Relaxed structures from a DFT study of these cases:
- an O vacancy with added 2 F near the interface of SiO2 on Si(001) (model 2)
- an O vacancy near the interface of SiO2 on Si(001) (model 2)

They can include metastable forms and reference structures, such as a clean host or a free molecule. Learned potentials proposed many of the starting structures, and made any amorphous part.

A periodic cell (FH6O84Si167, charge -1), relaxed in r2SCAN:
258
Lattice="12.1738 0 0 0 12.1738 0 0.0833 -0.0539 29.9199" pbc="T T T"
O 2.865 4.572 -0.002
Si 9.028 6.921 0.214
Si 7.011 10.731 0.532
Si 4.169 5.207 0.701
O 7.825 7.924 0.669
Si 0.944 0.41 0.807
O 8.553 5.57 0.975
Si 11.143 7.722 1.049
Si 10.077 3.002 1.077
O 3.88 6.758 1.067
O 2.051 11.42 1.136
H 3.533 1.238 1.182
Si 4.925 1.755 1.236
Si 0.045 4.08 1.181
Si 10.909 11.643 1.24
Si 7.307 8.837 1.942
O 3.003 9.086 1.881
Si 6.16 0.04 2.21
Si 8.75 4.566 2.248
Si 1.14 2.332 2.297
Si 4.8 3.744 2.407
Si 12.053 6.047 2.433
Si 3.543 7.628 2.402
Si 11 9.635 2.423
Si 2.521 10.551 2.437
Si 9.937 1.145 2.48
Si 5.588 7.981 3.507
Si 7.945 0.645 3.633
Si 6.779 4.244 3.576
Si 9.047 9.172 3.605
Si 4.361 11.484 3.608
Si 2.975 3 3.671
Si 1.79 6.661 3.685
Si 10.296 5.442 3.82
Si 0.636 10.203 3.804
Si 11.662 1.8 3.875
Si 6.143 6.112 4.903
Si 3.686 1.152 4.969
Si 7.332 2.446 5.013
Si 2.401 4.83 5.041
Si 9.651 7.335 5.036
Si 4.943 9.699 5.011
Si 8.507 10.974 5.009
Si 0.057 12.085 5.118
Si 10.986 3.64 5.16
Si 1.226 8.416 5.152
Si 4.299 5.466 6.306
Si 1.903 0.546 6.41
Si 5.495 1.809 6.354
Si 9.133 3.015 6.437
Si 7.871 6.693 6.405
Si 11.511 7.873 6.427
Si 3.106 9.079 6.396
Si 6.715 10.343 6.397
Si 10.347 11.522 6.4
Si 0.632 4.257 6.484
Si 6.106 -0.009 7.739
Si 4.891 3.644 7.714
Si 3.688 7.258 7.742
Si 9.756 1.173 7.767
Si 1.262 2.382 7.768
Si 8.512 4.86 7.766
Si 12.154 6.076 7.815
Si 7.29 8.518 7.768
Si 10.948 9.712 7.78
Si 2.492 10.904 7.771
Si 7.932 0.567 9.112
Si 11.6 1.762 9.121
Si 3.078 3.021 9.115
Si 6.697 4.235 9.124
Si 1.843 6.701 9.121
Si 5.474 7.903 9.13
Si 9.119 9.107 9.126
Si 0.631 10.318 9.114
Si 4.302 11.553 9.12
Si 10.331 5.448 9.155
Si 3.68 1.187 10.492
Si 7.3 2.375 10.466
Si 10.956 3.585 10.465
Si 2.451 4.859 10.456
Si 6.108 6.085 10.476
Si 9.736 7.303 10.492
Si 1.236 8.521 10.508
Si 4.88 9.741 10.494
Si 8.537 10.931 10.494
Si 0.034 12.118 10.514
Si 9.128 2.946 11.815
Si 0.612 4.236 11.791
Si 4.283 5.468 11.817
Si 6.705 10.354 11.846
Si 1.872 0.55 11.877
Si 5.495 1.777 11.868
Si 7.92 6.716 11.853
Si 11.554 7.926 11.856
Si 3.053 9.172 11.87
Si 10.374 11.489 11.873
Si 1.261 2.426 13.141
Si 8.51 4.811 13.094
Si 12.133 6.057 13.132
Si 3.697 7.32 13.145
Si 9.722 1.121 13.213
Si 4.912 3.643 13.177
Si 7.36 8.586 13.223
Si 10.989 9.708 13.328
Si 6.043 12.113 13.267
Si 2.441 10.931 13.354
Si 1.81 6.724 14.383
Si 11.611 1.778 14.452
Si 3.091 3.025 14.504
Si 6.749 4.253 14.53
Si 10.281 5.413 14.466
Si 5.526 7.947 14.515
Si 7.88 0.503 14.601
Si 9.143 9.151 14.711
Si 0.608 10.333 14.771
Si 4.276 11.49 14.757
Si 2.549 4.967 15.696
Si 10.983 3.585 15.775
Si 6.36 6.188 15.818
Si 7.409 2.43 15.854
Si 9.411 7.097 15.874
Si 12.156 0.129 16.025
Si 3.672 1.272 15.97
Si 1.168 8.334 15.977
Si 4.868 9.557 16.122
Si 8.492 10.971 16.165
O 7.876 6.636 16.438
Si 0.617 4.466 16.957
Si 4.229 6.021 17.034
Si 11.495 7.274 17.132
Si 5.575 1.976 17.202
Si 9.364 2.59 17.183
Si 10.106 0.261 17.255
Si 3.219 8.213 17.301
Si 1.799 0.895 17.355
O 12.13 5.839 17.602
Si 6.75 9.947 17.557
O 5.33 3.324 18.081
H 2.174 11.934 18.237
O 6.036 0.836 18.255
Si 1.462 2.985 18.526
O 11.344 8.079 18.526
O 9.163 3.37 18.636
Si 4.276 4.388 18.7
O 3.012 8.528 18.903
O 2.902 3.583 19.028
Si 6.026 11.601 19.036
O 9.912 10.153 19.187
O 8.844 7.832 19.416
Si 7.29 8.375 19.356
Si 10.493 11.647 19.415
O 6.26 7.108 19.493
Si 10.253 8.63 19.56
O 4.537 11.383 19.643
O 0.489 2.926 19.818
O 12.067 11.688 19.85
O 4.874 4.927 20.099
Si 8.919 3.21 20.238
O 7.078 11.69 20.269
O 7.911 1.973 20.476
Si 2.948 8.332 20.517
H 7.074 9.186 20.575
O 9.657 0.063 20.672
Si 5.385 6.354 20.658
O 2.324 0.025 20.806
O 8.243 4.502 20.941
O 1.449 7.915 20.947
Si 8.128 0.472 21.035
O 10.324 2.893 20.966
O 4.082 7.264 20.996
O 10.979 8.635 20.988
Si 3.658 11.282 20.997
Si 11.906 2.752 21.232
O 3.262 9.739 21.227
Si 0.748 12.092 21.184
Si 12.207 7.888 21.743
O 0.161 1.296 21.785
O 11.741 6.347 21.81
O 6.323 5.987 21.931
O 0.147 3.84 22.328
Si 7.36 4.778 22.292
O 0.635 10.943 22.28
O 4.541 11.754 22.251
H 7.935 0.37 22.481
O 6.612 3.396 22.72
Si 12.048 5.287 22.987
O 0.118 8.613 23.194
O 8.285 5.217 23.543
Si 12.209 10.192 23.57
O 1.191 5.822 23.719
Si 4.579 0.037 23.803
O 4.97 1.602 23.779
O 10.691 10.723 23.771
O 10.838 5.308 24.033
Si 6.165 2.631 24.086
O 3.121 11.945 24.445
Si 9.441 4.798 24.613
O 5.693 11.413 24.638
O 9.567 3.182 24.719
O 7.382 1.8 24.772
O 3.349 5.05 24.797
O 8.188 10.687 24.772
O 0.951 10.515 24.861
O 5.629 6.371 24.951
O 6.326 8.894 24.961
Si 9.725 11.101 25.021
O 5.659 3.759 25.11
O 9.717 0.548 25.208
Si 1.808 5.416 25.154
Si 8.867 1.91 25.422
Si 4.796 5.075 25.446
Si 6.716 10.407 25.361
Si 2.368 10.982 25.512
O 1.066 4.019 25.587
Si 6.023 7.621 25.899
O 3.315 9.735 25.883
O 9.149 5.463 26.051
O 1.753 6.639 26.182
O 10.289 10.203 26.223
O 2.966 2.423 26.517
Si 1.454 2.955 26.744
O 0.478 1.638 26.812
O 7.353 7.263 26.751
O 4.823 7.914 26.925
O 2.093 11.758 26.899
O 8.763 2.224 27.003
O 6.659 10.554 26.991
H 3.683 2.633 27.126
O 4.683 5.133 27.066
F 11.767 6.436 27.207
Si 8.242 6.019 27.264
Si 3.642 8.961 27.297
Si 0.98 7.301 27.53
O 12.173 8.731 27.498
Si 11.156 9.947 27.563
Si 0.871 0.3 27.666
O 7.262 4.792 27.708
O 11.873 11.391 27.843
O 2.349 8.305 27.923
O 5.376 2.908 28.074
O 1.282 3.724 28.136
Si 5.73 4.502 28.112
O 5.475 0.283 28.289
O 4.385 10.033 28.315
Si 5.784 10.847 28.353
O 9.207 0.153 28.503
Si 8.843 1.728 28.523
O 9.083 6.544 28.545
O 10.011 9.809 28.752
O 1.286 6.318 28.889
Si 5.831 1.677 29.037
O 1.282 0.777 29.172
O 7.422 1.866 29.277
Si 1.438 4.786 29.32
O 9.859 2.633 29.397
O 5.497 5.127 29.578
Si 9.376 11.09 29.571
H 12.153 8.055 29.895

A periodic cell (FH6O84Si167, charge -1), relaxed in r2SCAN:
258
Lattice="12.1738 0 0 0 12.1738 0 0.0833 -0.0539 29.9199" pbc="T T T"
H 12.121 8.199 0.072
Si 9.071 6.936 0.192
Si 6.948 10.718 0.448
Si 4.082 5.211 0.649
O 7.857 7.926 0.639
Si 0.895 0.386 0.808
O 8.595 5.572 0.93
H 3.503 1.222 1.116
Si 10.035 2.994 1.087
O 3.802 6.754 1.051
Si 11.155 7.749 1.086
O 2.008 11.407 1.142
Si 4.894 1.744 1.183
Si 0.006 4.081 1.206
Si 10.866 11.622 1.243
Si 7.29 8.847 1.889
O 2.952 9.076 1.888
Si 6.126 0.023 2.163
Si 8.714 4.581 2.227
Si 1.105 2.316 2.289
Si 4.715 3.731 2.356
Si 3.51 7.623 2.398
Si 2.487 10.546 2.442
Si 9.896 1.132 2.476
Si 12.033 6.052 2.455
Si 10.964 9.643 2.463
Si 6.712 4.258 3.522
Si 5.569 7.983 3.474
Si 7.893 0.642 3.608
Si 8.995 9.177 3.6
Si 4.337 11.483 3.588
Si 2.934 2.985 3.667
Si 1.771 6.658 3.701
Si 10.253 5.448 3.816
Si 0.61 10.209 3.821
Si 11.621 1.798 3.868
Si 6.104 6.115 4.879
Si 3.656 1.144 4.96
Si 7.285 2.459 4.972
Si 2.371 4.819 5.042
Si 9.611 7.343 5.031
Si 4.916 9.697 4.99
Si 8.464 10.982 5
Si 0.026 12.093 5.123
Si 10.949 3.642 5.151
Si 1.198 8.416 5.161
Si 5.465 1.815 6.337
Si 4.27 5.467 6.298
Si 1.875 0.549 6.409
Si 9.087 3.018 6.414
Si 7.832 6.691 6.392
Si 11.475 7.876 6.423
Si 3.084 9.081 6.39
Si 6.678 10.345 6.388
Si 10.309 11.527 6.391
Si 0.597 4.256 6.478
Si 6.075 -0.002 7.727
Si 4.863 3.646 7.706
Si 3.661 7.26 7.736
Si 9.718 1.181 7.753
Si 1.232 2.385 7.764
Si 8.479 4.86 7.753
Si 12.122 6.078 7.808
Si 7.258 8.519 7.757
Si 10.916 9.718 7.772
Si 2.465 10.906 7.766
Si 7.9 0.571 9.103
Si 11.565 1.766 9.111
Si 3.049 3.027 9.109
Si 6.668 4.238 9.117
Si 10.299 5.449 9.146
Si 1.813 6.704 9.113
Si 5.446 7.907 9.125
Si 9.088 9.109 9.117
Si 0.602 10.322 9.107
Si 4.273 11.561 9.115
Si 3.651 1.194 10.488
Si 7.272 2.379 10.46
Si 10.928 3.588 10.458
Si 2.425 4.865 10.451
Si 6.083 6.089 10.47
Si 9.71 7.306 10.483
Si 1.208 8.525 10.501
Si 4.854 9.748 10.487
Si 8.51 10.935 10.486
Si 12.178 12.123 10.506
Si 9.101 2.951 11.809
Si 0.585 4.24 11.786
Si 4.258 5.474 11.811
Si 7.896 6.721 11.846
Si 6.681 10.359 11.841
Si 1.843 0.558 11.873
Si 5.469 1.783 11.864
Si 11.529 7.928 11.85
Si 3.027 9.178 11.863
Si 10.347 11.495 11.868
Si 1.233 2.433 13.141
Si 8.49 4.818 13.088
Si 12.111 6.061 13.13
Si 3.675 7.328 13.138
Si 9.696 1.128 13.21
Si 4.889 3.651 13.172
Si 7.338 8.591 13.217
Si 10.966 9.713 13.321
Si 2.417 10.937 13.349
Si 6.023 12.12 13.263
Si 1.791 6.73 14.379
Si 11.581 1.789 14.454
Si 3.069 3.032 14.5
Si 6.729 4.264 14.522
Si 10.258 5.418 14.466
Si 5.505 7.951 14.509
Si 7.857 0.514 14.603
Si 9.122 9.159 14.704
Si 4.258 11.493 14.749
Si 0.585 10.34 14.767
Si 2.532 4.975 15.695
Si 10.956 3.593 15.787
Si 6.34 6.195 15.816
Si 7.391 2.448 15.852
Si 9.392 7.106 15.871
Si 12.132 0.139 16.021
Si 3.659 1.276 15.96
Si 1.153 8.342 15.973
Si 4.855 9.562 16.116
Si 8.475 10.978 16.161
O 7.856 6.644 16.434
Si 0.599 4.479 16.955
Si 4.212 6.021 17.038
Si 11.478 7.287 17.13
Si 5.559 1.988 17.196
Si 9.337 2.599 17.204
Si 10.086 0.266 17.263
Si 1.786 0.903 17.337
Si 3.208 8.219 17.296
O 12.111 5.851 17.604
Si 6.743 9.945 17.551
O 5.293 3.315 18.101
O 6.059 0.839 18.221
H 2.145 11.94 18.222
Si 1.448 2.987 18.511
O 11.33 8.104 18.518
O 9.122 3.369 18.662
Si 4.255 4.396 18.719
O 3.013 8.537 18.897
O 2.869 3.606 19.049
Si 6.016 11.61 19.012
O 9.865 10.153 19.206
O 8.84 7.821 19.423
Si 7.288 8.375 19.355
Si 10.457 11.645 19.427
O 6.258 7.109 19.495
Si 10.241 8.635 19.566
O 4.508 11.41 19.579
O 0.445 2.874 19.775
O 12.026 11.658 19.872
O 4.867 4.938 20.113
Si 8.893 3.216 20.269
O 7.043 11.704 20.265
O 7.873 1.992 20.521
Si 2.958 8.354 20.513
H 7.075 9.195 20.569
O 9.617 0.077 20.673
Si 5.386 6.366 20.669
O 2.293 0.032 20.75
O 1.457 7.947 20.945
Si 3.643 11.315 20.944
Si 8.088 0.478 21.048
O 10.306 2.888 20.977
O 8.249 4.515 20.994
O 4.084 7.282 20.998
O 10.98 8.643 20.988
Si 11.892 2.732 21.207
O 3.282 9.768 21.204
Si 0.733 12.083 21.181
Si 12.217 7.907 21.74
O 0.141 1.285 21.782
O 11.765 6.361 21.794
O 6.329 6.016 21.945
O 4.528 11.837 22.171
O 0.177 3.843 22.261
Si 7.361 4.813 22.34
O 0.678 10.947 22.297
H 7.896 0.353 22.492
O 6.601 3.451 22.784
Si 12.061 5.271 22.942
O 0.13 8.614 23.198
O 8.286 5.238 23.606
Si 0.1 10.192 23.595
Si 4.59 0.077 23.735
O 1.187 5.778 23.726
O 4.967 1.641 23.755
O 10.762 10.743 23.817
O 10.846 5.257 23.984
Si 6.119 2.686 24.137
O 3.128 12.029 24.385
O 5.738 11.419 24.487
Si 9.474 4.739 24.608
O 9.568 3.12 24.661
O 8.215 10.643 24.73
O 7.33 1.856 24.845
O 6.346 8.889 24.904
O 1.052 10.469 24.871
O 3.23 5.091 25.025
O 5.658 6.36 25.014
Si 9.732 11.073 25.027
O 5.522 3.785 25.142
O 9.671 0.516 25.237
Si 1.652 5.355 25.208
Si 6.71 10.415 25.284
Si 8.845 1.895 25.429
O 0.97 3.897 25.544
Si 4.735 5.145 25.533
Si 2.464 11.038 25.487
F 3.402 7.619 25.795
O 3.543 9.931 25.838
Si 6.185 7.623 25.892
O 9.308 5.313 26.112
O 10.295 10.152 26.228
O 1.131 6.458 26.27
O 7.639 7.25 26.516
O 2.845 2.373 26.695
O 0.376 1.551 26.842
Si 1.317 2.893 26.77
O 6.633 10.641 26.901
O 2.119 11.801 26.863
O 8.795 2.237 27.008
Si 3.774 8.765 27.01
O 5.267 8.017 27.149
H 3.579 2.793 27.152
O 4.679 5.182 27.154
Si 8.357 6.005 27.227
O 11.999 8.463 27.504
Si 1.108 7.411 27.588
Si 11.126 9.838 27.571
Si 0.871 0.22 27.666
O 7.281 4.889 27.727
O 2.419 8.306 27.867
O 11.995 11.179 27.86
O 5.459 2.933 28.053
O 1.042 3.759 28.098
Si 5.765 4.533 28.144
O 4.327 9.968 28.196
Si 5.673 10.818 28.239
O 5.384 0.273 28.251
O 9.302 0.132 28.472
Si 8.858 1.689 28.512
O 9.188 6.556 28.515
O 0.956 6.319 28.816
O 9.989 9.756 28.759
Si 5.819 1.646 28.985
O 1.226 0.739 29.171
O 7.421 1.733 29.242
Si 1.296 4.795 29.287
O 9.821 2.632 29.408
O 5.49 5.1 29.628
Si 9.349 11.063 29.553
O 2.872 4.645 29.73

A periodic cell (FH6O84Si167, net moment 1 μB), relaxed in r2SCAN:
258
Lattice="12.1738 0 0 0 12.1738 0 0.0833 -0.0539 29.9199" pbc="T T T"
H 12.165 8.172 0.057
Si 9.084 6.947 0.189
Si 7.024 10.739 0.545
Si 4.143 5.261 0.682
O 7.869 7.899 0.717
Si 0.959 0.368 0.759
O 8.66 5.543 0.887
Si 10.07 2.971 1.078
O 3.971 6.82 1.091
Si 11.188 7.737 1.07
H 3.538 1.234 1.16
Si 4.924 1.768 1.225
Si 0.038 4.049 1.165
O 2.06 11.396 1.16
Si 10.923 11.62 1.236
Si 7.326 8.845 1.95
O 3.001 9.086 1.93
Si 6.158 0.051 2.215
Si 8.754 4.577 2.205
Si 1.149 2.3 2.262
Si 4.75 3.759 2.383
Si 12.079 6.029 2.418
Si 3.579 7.643 2.436
Si 9.933 1.114 2.477
Si 11.006 9.633 2.452
Si 2.526 10.556 2.471
Si 6.758 4.27 3.528
Si 5.615 8.001 3.548
Si 7.942 0.649 3.64
Si 9.047 9.179 3.632
Si 4.372 11.496 3.627
Si 2.959 2.99 3.667
Si 1.804 6.645 3.691
Si 10.299 5.441 3.797
Si 0.634 10.21 3.836
Si 11.666 1.796 3.854
Si 6.149 6.113 4.907
Si 3.684 1.159 4.979
Si 7.325 2.473 4.988
Si 2.404 4.817 5.048
Si 9.658 7.328 5.032
Si 4.947 9.713 5.033
Si 8.501 10.983 5.025
Si 10.99 3.639 5.143
Si 0.052 12.094 5.13
Si 1.234 8.404 5.155
Si 5.499 1.827 6.348
Si 4.298 5.468 6.31
Si 1.901 0.559 6.419
Si 9.127 3.029 6.421
Si 7.873 6.694 6.412
Si 11.507 7.875 6.433
Si 3.102 9.083 6.41
Si 6.716 10.358 6.422
Si 10.343 11.535 6.414
Si 0.624 4.262 6.483
Si 6.099 0.011 7.747
Si 4.892 3.651 7.72
Si 3.685 7.258 7.749
Si 9.744 1.19 7.767
Si 1.257 2.391 7.773
Si 8.517 4.864 7.768
Si 12.154 6.078 7.819
Si 7.289 8.52 7.774
Si 10.944 9.715 7.783
Si 2.481 10.908 7.778
Si 7.926 0.585 9.119
Si 11.59 1.776 9.121
Si 3.074 3.035 9.117
Si 6.694 4.247 9.128
Si 1.833 6.712 9.128
Si 5.465 7.912 9.137
Si 9.112 9.118 9.135
Si 0.624 10.328 9.123
Si 4.293 11.569 9.125
Si 10.324 5.459 9.162
Si 3.667 1.199 10.496
Si 7.292 2.39 10.472
Si 10.953 3.595 10.468
Si 2.447 4.869 10.46
Si 6.106 6.095 10.48
Si 9.733 7.313 10.498
Si 1.226 8.529 10.518
Si 4.869 9.749 10.499
Si 8.527 10.943 10.499
Si 12.194 12.129 10.516
Si 9.12 2.962 11.82
Si 0.604 4.248 11.794
Si 4.271 5.485 11.821
Si 6.694 10.369 11.85
Si 1.858 0.566 11.88
Si 5.484 1.792 11.872
Si 7.908 6.735 11.858
Si 11.542 7.944 11.867
Si 3.04 9.188 11.879
Si 10.364 11.504 11.879
Si 1.25 2.438 13.147
Si 8.506 4.83 13.092
Si 12.123 6.067 13.133
Si 9.711 1.135 13.218
Si 4.9 3.659 13.176
Si 3.69 7.333 13.154
Si 7.35 8.601 13.231
Si 10.971 9.724 13.339
Si 6.029 12.127 13.27
Si 2.425 10.946 13.36
Si 1.793 6.739 14.385
Si 11.597 1.797 14.462
Si 3.08 3.035 14.511
Si 6.736 4.278 14.521
Si 10.27 5.433 14.47
Si 5.512 7.971 14.526
Si 7.866 0.52 14.604
Si 9.124 9.176 14.725
Si 0.592 10.354 14.778
Si 4.264 11.502 14.761
Si 2.546 4.982 15.696
Si 7.4 2.459 15.836
Si 10.97 3.606 15.782
Si 6.351 6.205 15.82
Si 9.4 7.116 15.881
Si 12.137 0.148 16.037
Si 3.665 1.28 15.977
Si 1.15 8.349 15.975
Si 4.85 9.575 16.138
Si 8.458 10.992 16.184
O 7.866 6.649 16.435
Si 0.608 4.487 16.962
Si 4.221 6.03 17.034
Si 11.48 7.297 17.143
Si 5.578 1.996 17.197
Si 9.339 2.615 17.19
Si 10.08 0.281 17.263
Si 3.196 8.213 17.295
Si 1.79 0.909 17.361
O 12.123 5.861 17.603
Si 6.714 9.977 17.593
O 5.317 3.335 18.081
O 6.101 0.858 18.218
H 2.161 11.954 18.25
Si 1.458 2.999 18.527
O 11.322 8.109 18.528
O 9.11 3.401 18.631
Si 4.274 4.401 18.713
O 2.958 8.479 18.89
O 2.893 3.606 19.035
Si 5.998 11.66 19.065
O 9.87 10.17 19.197
O 8.827 7.843 19.417
Si 7.276 8.397 19.381
Si 10.454 11.663 19.424
O 6.234 7.141 19.507
Si 10.231 8.65 19.573
O 4.501 11.567 19.668
O 0.468 2.921 19.798
O 12.027 11.705 19.841
O 4.887 4.939 20.102
Si 8.885 3.245 20.24
O 7.052 11.724 20.295
O 7.876 2.013 20.491
Si 2.937 8.349 20.517
H 7.079 9.213 20.599
O 9.624 0.099 20.672
Si 5.368 6.376 20.673
O 2.253 0.018 20.835
O 10.299 2.919 20.938
O 8.239 4.546 20.958
O 4.042 7.251 20.997
O 1.436 7.997 20.987
O 10.956 8.654 20.998
Si 3.624 11.336 21.02
Si 8.101 0.512 21.055
O 3.345 9.765 21.119
Si 11.876 2.756 21.21
Si 0.681 12.089 21.203
O 0.105 1.308 21.783
O 11.76 6.38 21.807
Si 12.192 7.937 21.774
O 6.314 6.027 21.946
O 0.127 3.854 22.29
Si 7.354 4.823 22.31
O 0.5 10.949 22.29
O 4.454 11.812 22.301
H 7.921 0.416 22.503
O 6.615 3.444 22.736
Si 12.032 5.292 22.956
O 12.229 8.624 23.24
O 8.269 5.245 23.581
Si 12.129 10.211 23.615
O 4.982 1.662 23.748
O 1.177 5.759 23.735
Si 4.534 0.113 23.844
F 2.736 10.082 23.8
O 10.574 10.684 23.773
O 10.825 5.308 24.01
Si 6.147 2.691 24.099
Si 9.441 4.805 24.623
O 5.662 11.459 24.645
O 3.156 0.068 24.683
O 7.354 1.868 24.811
O 9.563 3.192 24.769
O 8.125 10.665 24.843
O 5.488 6.413 25.001
O 6.213 8.917 24.996
O 0.738 10.624 24.966
Si 9.664 11.076 25.047
O 5.586 3.815 25.101
O 3.211 5.087 25.069
O 9.658 0.528 25.242
Si 1.638 5.365 25.221
Si 2.385 10.849 25.266
Si 6.632 10.425 25.384
Si 8.843 1.913 25.45
Si 4.726 5.093 25.543
O 0.879 3.986 25.662
H 2.988 1.525 25.843
Si 5.969 7.64 25.937
O 3.296 9.693 26.031
O 9.216 5.5 26.07
O 1.317 6.622 26.195
O 10.246 10.154 26.246
O 2.866 2.347 26.354
Si 1.368 2.821 26.703
O 7.358 7.271 26.691
O 2.085 11.651 26.782
O 0.387 1.516 26.858
O 8.739 2.204 27.04
O 6.575 10.547 27.024
O 4.86 7.924 27.077
O 4.737 5.158 27.159
Si 8.272 6.072 27.253
Si 3.688 8.993 27.403
O 11.996 8.456 27.492
Si 0.908 0.134 27.604
Si 1.081 7.398 27.596
Si 11.112 9.835 27.56
O 7.332 4.857 27.775
O 11.961 11.166 27.902
O 2.399 8.234 28.044
O 5.562 2.912 28.078
O 1.392 3.603 28.117
Si 5.805 4.503 28.157
O 5.434 0.283 28.331
Si 5.76 10.861 28.405
O 9.3 0.099 28.479
Si 8.871 1.661 28.536
O 9.147 6.649 28.502
O 4.37 10.025 28.482
O 0.86 6.191 28.69
O 9.991 9.721 28.775
Si 5.874 1.667 29.045
O 1.308 0.651 29.121
Si 1.351 4.729 29.243
O 7.474 1.699 29.345
O 9.874 2.595 29.402
O 5.519 5.094 29.634
Si 9.398 11.045 29.565
O 2.87 4.791 29.84
